Relaxed structures: Mg4As2S

The As and S atoms of Mg4As2S were arranged in different patterns on the sites that they share. All patterns used one cell of 14 atoms with 6 of these sites, and the atoms and the lattice relaxed.

Mg4As2S (P-6m2), P-6m2 order with 100% unlike pairs, relaxed in PBEsol:
{"group": "P-6m2", "cell": {"a": 4.442, "c": 10.63}, "sites": [["As", "2i", "2/3", "1/3", 0.2296], ["Mg", "1e", "2/3", "1/3", 0], ["Mg", "1f", "2/3", "1/3", 0.5], ["Mg", "2h", "1/3", "2/3", 0.2613], ["S", "1d", "1/3", "2/3", 0.5]]}

Mg4As2S (P-6m2), P-6m2 order with 50% unlike pairs, unstable to distortion according to a learned potential, relaxed in PBEsol:
{"group": "P-6m2", "cell": {"a": 4.397, "c": 22.354}, "sites": [["As", "1c", "1/3", "2/3", 0], ["As", "1d", "1/3", "2/3", 0.5], ["As", "2g", 0, 0, 0.1412], ["Mg", "1a", 0, 0, 0], ["Mg", "1b", 0, 0, 0.5], ["Mg", "2g", 0, 0, 0.2488], ["Mg", "2h", "1/3", "2/3", 0.1179], ["Mg", "2h", "1/3", "2/3", 0.3855], ["S", "2g", 0, 0, 0.3575]]}

Mg4As2S (P3m1), P3m1 order with 50% unlike pairs, relaxed in PBEsol:
{"group": "P3m1", "cell": {"a": 4.376, "c": 11.31}, "sites": [["As", "1a", 0, 0, 0.7807], ["As", "1c", "2/3", "1/3", 0.4942], ["Mg", "1a", 0, 0, 0.5276], ["Mg", "1a", 0, 0, 0.9928], ["Mg", "1c", "2/3", "1/3", 0.2732], ["Mg", "1c", "2/3", "1/3", 0.7308], ["S", "1a", 0, 0, 0.2006]]}
